Trigonal Cs2LiCoF6 from first principles

This crystal was modelled from Cs2LiRhF6 (P-3m1; itself a constructed crystal) by replacing Rh by Co.

How was it computed?
VASP relaxed the cell in PBEsol, with PBE PAW potentials (Li_sv, F, Co, Cs_sv), a 520 eV cutoff, Gaussian smearing of 0.02 eV. A copy was also relaxed with local-orbital LDA+U (SIESTA; U = 3.5 eV on Co 3d).

Computing times, on virtual CPUs of a shared Intel Xeon server
Method | k-points | One run
PBEsol (VASP) | 5×5×5 | not given
LDA+U (SIESTA) | 5×5×5 | not given
r2SCAN (Quantum ESPRESSO) | 5×5×5 | 7.9 min on 8 CPUs
MS-B86bl (VASP) | 5×5×5 | not given
HSE06 (Quantum ESPRESSO) | 3×3×3 | 13 min on 16 CPUs
PBE0-1/3 (VASP) | 3×3×3 | not given
PBEsol+DMFT (w2dynamics) | 6×6×6 | not given
One run is the wall time to compute the 10-atom cell from scratch, at fixed geometry with those k-points, plus any analysis of its bands, orbitals and charges, which differs between methods. Semilocal runs correct the energies, forces and stresses of PBE0-1/3 (VASP) for a coarse k-mesh, and a single run's time leaves them out. DMFT's k-points and times are for primitive cells, which can have fewer atoms, and one run covers its bands and all the iterations of its loop.

The spins were started parallel, and another order may lie lower. A review of the runs doubts the spin moment per atom from HSE06 (Quantum ESPRESSO), as the run may have ended in a false, metastable or unconverged electronic or spin state.

What does the calculation predict?
Band gap (eV): PBEsol gives 0.00, LDA+U gives 1.49
Formation energy (eV/atom): PBEsol gives −2.471
Spin moment per atom (μB): PBEsol gives 0.40, LDA+U gives 0.40
Volume per atom (Å³): PBEsol gives 16.54, LDA+U gives 15.13

It has no band gap in PBEsol. The hybrid HSE06 in the program Quantum ESPRESSO disagrees on the spin moment per atom, giving 0.00 μB. MS-B86bl in the program VASP disagrees on the volume per atom, giving 18.92 Å³. Dynamical mean-field theory (PBEsol+DMFT in w2dynamics; U = 8.1 eV and J = 0.88 eV on Co d; a static U of 12 eV on F p) describes the paramagnet at 600 K. Such results depend on U and J. The paramagnet is an insulator, but the Monte Carlo doesn't settle the size of its gap. It has unscreened d moments of up to 3.8 μB.

What is known of its stability?
At 0 K, PBEsol finds it unstable, with imaginary vibration at the zone centre (down to 68i cm⁻¹).

Where are the atoms?
The crystal is trigonal (P-3m1). Its primitive cell in JSON:
{"lattice_angstrom": [[3.0873, 5.3474, 0.0], [3.0873, -5.3474, 0.0], [0.0, 0.0, -5.0101]], "species": ["Li", "F", "F", "F", "F", "F", "F", "Co", "Cs", "Cs"], "fractional": [[0.0, 0.0, 0.0], [0.285, 0.1425, 0.734], [0.715, 0.8575, 0.266], [0.8575, 0.1425, 0.734], [0.1425, 0.8575, 0.266], [0.8575, 0.715, 0.734], [0.1425, 0.285, 0.266], [0.0, 0.0, 0.5], [0.6667, 0.3333, 0.2347], [0.3333, 0.6667, 0.7653]]}